Relaxed structures: Cmc21 SrBi2Ta2O9(100) on P-4m2 InGaP2(001) [zincblende (100)]

1 cell of SrBi2Ta2O9(100) on 2 of InGaP2(001), with [010] along [110]; the film is strained by +2.1% and +1.8% in the plane and −1.3% along its normal. The learned potential PET-MAD placed the film on the substrate, for up to three pairs of terminations. DFT then relaxed up to 6 Å on each side of the interface, with the rest of the substrate held and the rest of the film rigid, and the same atoms of each slab alone.

The strained slab of Cmc21 SrBi2Ta2O9(100) alone (8 Bi, 36 O, 4 Sr and 8 Ta atoms), relaxed in r2SCAN+rVV10:
56
Lattice="3.9847 3.9847 0 -3.9847 3.9847 0 0 0 38.4" pbc="T T F"
O 2.077 3.613 6.861
O 0.44 5.96 6.858
Bi 2.032 5.312 7.971
Bi -1.258 6.003 7.969
O 0.586 4.285 9.25
O -0.227 7.446 9.249
O 0.151 1.86 10.996
Ta -3.753 3.793 11.05
O -1.793 3.901 11.006
Ta 0.26 3.819 11.05
O 2.18 3.803 11.472
O 0.249 5.857 11.479
Sr -1.719 1.808 13.092
O 0.009 3.72 13.09
O -3.669 4.055 13.091
Sr -1.738 5.777 13.092
O 2.179 3.77 14.793
O 0.271 5.857 14.782
O -1.796 3.946 15.143
O 0.092 1.861 15.16
Ta -3.732 3.8 15.152
Ta 0.259 3.808 15.153
O 0.375 4.172 16.989
O -0.102 7.651 16.993
Bi 2.401 5.426 17.987
Bi -1.313 5.691 17.974
O 0.31 1.653 19.165
O 2.301 3.649 19.237
O -1.552 3.768 19.165
O 0.443 5.758 19.243
Bi 0.405 3.43 20.417
Bi -3.306 3.693 20.436
O -1.62 2.183 21.412
O -2.091 5.656 21.409
Ta -1.734 1.814 23.25
O 2.085 3.854 23.24
Ta -1.739 5.791 23.251
O 0.197 5.939 23.259
O 0.186 1.778 23.608
O -1.721 3.865 23.619
Sr -3.73 3.784 25.312
Sr 0.273 3.8 25.312
O 2.001 5.712 25.31
O -1.677 6.047 25.311
O 0.188 1.815 26.929
O -1.751 3.863 26.922
Ta -1.728 1.829 27.349
Ta -1.758 5.786 27.35
O 2.148 3.855 27.4
O 0.196 5.883 27.389
O -1.406 2.284 29.155
O -2.212 5.457 29.154
Bi 0.044 3.303 30.425
Bi -3.233 4.009 30.424
O 0.062 1.598 31.542
O -1.533 3.986 31.543

The interface (8 Bi, 8 Ga, 8 In, 36 O, 16 P, 4 Sr and 8 Ta atoms), relaxed in r2SCAN+rVV10:
88
Lattice="3.9847 3.9847 0 -3.9847 3.9847 0 0 0 60.48" pbc="T T F"
In -0.005 0.008 6.565
P -0.003 2.363 6.902
P -0.003 5.621 6.903
Ga 1.988 1.993 8.294
Ga 1.987 5.978 8.293
P -2.006 3.985 9.626
P 2.007 3.985 9.626
In 0 0 11.172
In 0 3.985 11.172
P 0 1.992 12.721
P 0 5.977 12.721
Ga -1.992 1.992 14.027
Ga 1.992 1.992 14.027
P -1.992 3.985 15.334
P 1.992 3.985 15.334
In 0 0 16.882
In 0 3.985 16.882
P 0 1.992 18.43
P 0 5.977 18.43
Ga -1.992 1.992 19.736
Ga 1.992 1.992 19.736
P -1.992 3.985 21.043
P 1.992 3.985 21.043
In 0 0 22.591
In 0 3.985 22.591
P -0.012 5.955 24.131
P 0.001 2.016 24.151
Ga 1.97 5.874 25.439
Ga 2.009 2.087 25.468
P -2.133 3.969 26.663
P 2.364 4.014 26.878
In 0.092 3.774 27.74
O 0.395 2.145 29.173
Bi -3.002 4.112 29.218
O -0.901 4.445 29.523
Bi 0.09 3.157 31.056
O -1.591 1.946 31.576
O -2.436 5.415 31.632
O 1.958 3.606 33.419
Ta -1.946 5.517 33.417
Ta 2.051 5.542 33.421
O 0.017 5.598 33.388
O -0.01 1.587 33.844
O -1.935 3.602 33.797
Sr 0.082 3.555 35.472
O 1.81 5.467 35.47
O -1.867 5.803 35.471
Sr 0.063 7.524 35.472
O -0.005 1.533 37.174
O -1.912 3.619 37.162
O 1.894 3.609 37.54
Ta -1.93 5.548 37.532
Ta 2.06 5.556 37.534
O 0.006 5.694 37.524
O -1.809 1.935 39.37
O -2.285 5.414 39.373
Bi 0.217 3.188 40.367
Bi 0.488 7.439 40.354
O 2.112 3.4 41.545
O 0.249 5.515 41.546
O 0.118 1.412 41.617
O -1.74 3.521 41.623
Bi 2.206 5.177 42.797
Bi -1.505 5.441 42.816
O 0.181 3.931 43.792
O -0.29 7.403 43.79
O -0.098 1.617 45.621
Ta 0.068 3.561 45.63
O -1.986 3.702 45.639
Ta 0.063 7.539 45.631
O 1.988 3.526 45.988
O 0.081 5.612 46
O -0.182 3.475 47.69
Sr -1.929 5.532 47.692
Sr 2.074 5.547 47.693
O 0.125 7.795 47.691
O 1.99 3.563 49.309
O 0.051 5.611 49.303
Ta 0.073 3.576 49.729
Ta 0.044 7.533 49.73
O -0.035 1.618 49.78
O -1.987 3.646 49.769
O 0.395 4.032 51.535
O -0.41 7.204 51.535
Bi 1.845 5.05 52.805
Bi -1.432 5.756 52.804
O 1.863 3.346 53.923
O 0.268 5.733 53.924
